Relaxed surfaces of FeAlCo2 (P4/mmm)

Miller indices refer to the conventional cell with roughly a = 4.0 Å, c = 2.8 Å. A slab's termination, or an adsorbate's site, needn't be the most stable one. Unless it was free, the lattice is the bulk crystal's, which may come from another functional.

A (100) slab (3 Al, 6 Co and 3 Fe atoms, net moment 15.9 μB), relaxed in r2SCAN with the first 4 atoms held:
12
Lattice="2.8651 0 0 0 3.9833 0 0 0 24.0983" pbc="T T F"
Fe 0 0 11.053
Co 1.433 1.992 11.053
Co 1.433 0 13.045
Al 0 1.992 13.045
Co 1.433 1.992 7.017
Fe 0 0 7.135
Co 1.433 0 9.063
Al 0 1.992 9.054
Co 1.433 1.992 15.03
Fe 0 0 15.05
Co 1.433 0 16.981
Al 0 1.992 17.028

A (111) slab (6 Al, 12 Co and 6 Fe atoms, net moment 32 μB), relaxed in r2SCAN:
24
Lattice="4.9067 0 0 1.673 4.6127 0 0 0 24.183" pbc="T T F"
Al 1.601 1.123 7.005
Co 4.056 1.157 7.101
Co 2.47 3.418 7.101
Fe 4.911 3.443 7.143
Fe 3.227 2.263 9.068
Co 5.692 2.264 9.078
Co 4.069 4.578 9.078
Al 6.533 4.58 9.082
Fe 1.563 1.096 11.091
Co 4.016 1.091 11.088
Co 2.395 3.403 11.088
Al 4.847 3.398 11.089
Al 3.181 2.23 13.094
Co 5.633 2.225 13.095
Co 4.012 4.537 13.095
Fe 6.465 4.532 13.092
Al 1.495 1.048 15.101
Co 3.959 1.05 15.105
Co 2.336 3.364 15.105
Fe 4.801 3.366 15.115
Fe 3.117 2.185 17.04
Co 5.558 2.21 17.082
Co 3.972 4.471 17.082
Al 6.427 4.505 17.178

A (101) slab (10 Al, 20 Co and 10 Fe atoms, net moment 55.2 μB), relaxed in r2SCAN:
40
Lattice="4.9067 0 0 0 7.9666 0 0 0 25.7698" pbc="T T F"
Co 2.285 0 7.239
Fe 4.765 0 7.201
Co 0.807 1.958 8.232
Al 3.263 2.079 8.176
Al 3.263 5.887 8.176
Co 0.807 6.009 8.232
Co 4.217 3.983 9.328
Co 4.068 0 9.417
Fe 1.719 3.983 9.392
Fe 1.63 0 9.454
Co 2.517 2.001 10.546
Co 2.517 5.965 10.546
Al 0.053 1.99 10.561
Al 0.053 5.977 10.561
Fe 3.323 0 11.744
Co 0.915 3.983 11.698
Fe 3.372 3.983 11.692
Co 0.869 0 11.752
Al 1.729 1.992 12.885
Co 4.183 1.992 12.885
Al 1.729 5.975 12.885
Co 4.183 5.975 12.885
Fe 0.135 3.983 14.026
Co 2.59 3.983 14.018
Fe 0.087 0 14.078
Co 2.543 0 14.072
Co 0.941 1.982 15.224
Al 3.405 1.993 15.209
Co 0.941 5.985 15.224
Al 3.405 5.973 15.209
Fe 1.828 3.983 16.316
Fe 1.739 0 16.378
Co 4.148 0 16.442
Co 4.297 3.983 16.353
Co 2.651 2.026 17.538
Co 2.651 5.941 17.538
Al 0.195 1.904 17.593
Al 0.195 6.063 17.593
Co 1.173 3.983 18.531
Fe 3.6 3.983 18.569

A (001) slab (4 Al, 8 Co and 4 Fe atoms, net moment 23.1 μB), relaxed in r2SCAN with the first 8 atoms held:
16
Lattice="3.9833 0 0 0 3.9833 0 0 0 24.168" pbc="T T F"
Co 1.992 0 9.935
Co 0 1.992 9.935
Fe 0 0 11.368
Al 1.992 1.992 11.368
Co 1.992 0 12.8
Co 0 1.992 12.8
Fe 0 0 14.233
Al 1.992 1.992 14.233
Co 1.992 0 6.977
Co 0 1.992 6.977
Fe 0 0 8.501
Al 1.992 1.992 8.492
Co 1.992 0 15.729
Co 0 1.992 15.729
Fe 0 0 17.022
Al 1.992 1.992 17.134

A (100) slab (2 Al, 4 Co and 2 Fe atoms, net moment 10.3 μB), relaxed in RPBE with the first 4 atoms held:
8
Lattice="2.9249 0 0 0 4.0337 0 0 0 20.1905" pbc="T T F"
Co 1.462 2.017 5.842
Fe 0 0 5.852
Co 1.462 0 7.837
Al 0 2.017 7.837
Co 1.462 2.017 9.843
Fe 0 0 9.871
Co 1.462 0 11.786
Al 0 2.017 11.897

A (100) slab with H added as an adsorbate (4 Al, 8 Co, 4 Fe and 1 H atoms, net moment 20.2 μB), relaxed in RPBE with the first 8 atoms held:
17
Lattice="2.9249 4.0337 0 -2.9249 4.0337 0 0 0 20.1905" pbc="T T F"
Al 0 2.017 5.791
Al 0 6.051 5.791
Co -1.462 4.034 5.914
Co 1.462 4.034 5.914
Fe 0 0 7.837
Co -1.462 2.017 7.837
Co 1.462 2.017 7.837
Fe 0 4.034 7.837
Al -0.003 2.019 9.838
Al 0.003 6.053 9.838
Co -1.462 4.033 9.902
Co 1.462 4.029 9.854
Co 1.462 2.02 11.822
Co -1.462 2.058 11.837
Fe -0.005 0.019 11.869
Fe 0.005 4.052 11.869
H 1.462 4.715 12.818

A (100) slab with H added as an adsorbate (4 Al, 8 Co, 4 Fe and 1 H atoms, net moment 20.2 μB), relaxed in RPBE with the first 8 atoms held:
17
Lattice="2.9249 4.0337 0 -2.9249 4.0337 0 0 0 20.1905" pbc="T T F"
Al 0 2.017 5.791
Al 0 6.051 5.791
Co -1.462 4.034 5.914
Co 1.462 4.034 5.914
Fe 0 0 7.837
Co -1.462 2.017 7.837
Co 1.462 2.017 7.837
Fe 0 4.034 7.837
Al 0 2.024 9.826
Al 0 6.062 9.849
Co -1.459 4.041 9.875
Co 1.459 4.041 9.875
Co -1.44 2.036 11.843
Co 1.44 2.036 11.843
Fe 0 4.074 11.873
Fe 0 8.063 11.871
H 0 1.664 12.752

A (100) slab with H added as an adsorbate (4 Al, 8 Co, 4 Fe and 1 H atoms, net moment 20.4 μB), relaxed in RPBE with the first 8 atoms held:
17
Lattice="2.9249 4.0337 0 -2.9249 4.0337 0 0 0 20.1905" pbc="T T F"
Al 0 2.017 5.791
Al 0 6.051 5.791
Co -1.462 4.034 5.914
Co 1.462 4.034 5.914
Fe 0 0 7.837
Co -1.462 2.017 7.837
Co 1.462 2.017 7.837
Fe 0 4.034 7.837
Al 0 2.017 9.847
Al 0 6.051 9.847
Co -1.462 4.034 9.888
Co 1.462 4.034 9.85
Fe -2.888 4.034 11.848
Fe -0.037 4.034 11.848
Co 1.462 2.051 11.863
Co 1.462 6.016 11.863
H 1.462 4.034 12.78

A (100) slab with N added as an adsorbate (4 Al, 8 Co, 4 Fe and 1 N atoms, net moment 19.4 μB), relaxed in RPBE with the first 8 atoms held:
17
Lattice="2.9249 4.0337 0 -2.9249 4.0337 0 0 0 20.1905" pbc="T T F"
Al 0 2.017 5.791
Al 0 6.051 5.791
Co -1.462 4.034 5.914
Co 1.462 4.034 5.914
Fe 0 0 7.837
Co -1.462 2.017 7.837
Co 1.462 2.017 7.837
Fe 0 4.034 7.837
Co -1.462 4.034 9.825
Al 0 2.017 9.869
Co 1.462 4.034 9.853
Al 0 6.051 9.869
Co 1.462 2.177 11.883
Fe -2.682 4.034 11.881
Fe -0.243 4.034 11.881
Co 1.462 5.891 11.883
N 1.462 4.034 12.489

A (100) slab with N added as an adsorbate (4 Al, 8 Co, 4 Fe and 1 N atoms, net moment 19.1 μB), relaxed in RPBE with the first 8 atoms held:
17
Lattice="2.9249 4.0337 0 -2.9249 4.0337 0 0 0 20.1905" pbc="T T F"
Al 0 2.017 5.791
Al 0 6.051 5.791
Co -1.462 4.034 5.914
Co 1.462 4.034 5.914
Fe 0 0 7.837
Co -1.462 2.017 7.837
Co 1.462 2.017 7.837
Fe 0 4.034 7.837
Al 0 2.014 9.841
Al 0 6.048 9.776
Co -1.462 4.031 9.915
Co 1.462 4.031 9.915
Co -1.237 6.046 11.846
Co 1.237 6.046 11.846
Fe 0 0.11 11.909
Fe 0 3.914 11.91
N 0 2.01 12.442

A (100) slab (4 Al, 8 Co and 4 Fe atoms, net moment 20.4 μB), relaxed in RPBE with the first 8 atoms held:
16
Lattice="2.9249 4.0337 0 -2.9249 4.0337 0 0 0 20.1905" pbc="T T F"
Al 0 2.017 5.791
Al 0 6.051 5.791
Co -1.462 4.034 5.914
Co 1.462 4.034 5.914
Fe 0 0 7.837
Co -1.462 2.017 7.837
Co 1.462 2.017 7.837
Fe 0 4.034 7.837
Al 0 2.017 9.837
Al 0 6.05 9.836
Co -1.462 4.034 9.879
Co 1.462 4.034 9.879
Co -1.459 6.05 11.839
Co 1.459 6.05 11.839
Fe 0 0.002 11.852
Fe 0 4.032 11.852
